Relaxed structures from a DFT study of gaseous ClO2F; name: fluorodioxochlorine

They can include metastable forms and fragments. An ion may have rearranged or come apart. Learned potentials proposed many of the starting structures.

The neutral form of ClO2F (1 Cl, 1 F and 2 O atoms, singlet), relaxed in ωB97X-D3(BJ):
4
pbc="F F F"
Cl -0.191 -0.405 -0.05
O -0.996 0.293 0.885
O -0.161 0.175 -1.343
F 1.348 -0.063 0.508

The cation of ClO2F (1 Cl, 1 F and 2 O atoms, charge +1, doublet), relaxed in ωB97X-D3(BJ):
4
pbc="F F F"
Cl -0.513 -0.447 -0.172
O -1.182 0.234 0.842
O -0.331 0.14 -1.422
F 2.026 0.073 0.753

The anion of ClO2F (1 Cl, 1 F and 2 O atoms, charge -1, doublet), relaxed in ωB97X-D3(BJ):
4
pbc="F F F"
Cl -0.252 -0.282 -0.078
O -1.284 0.311 0.808
O -0.377 0.177 -1.483
F 1.913 -0.206 0.753
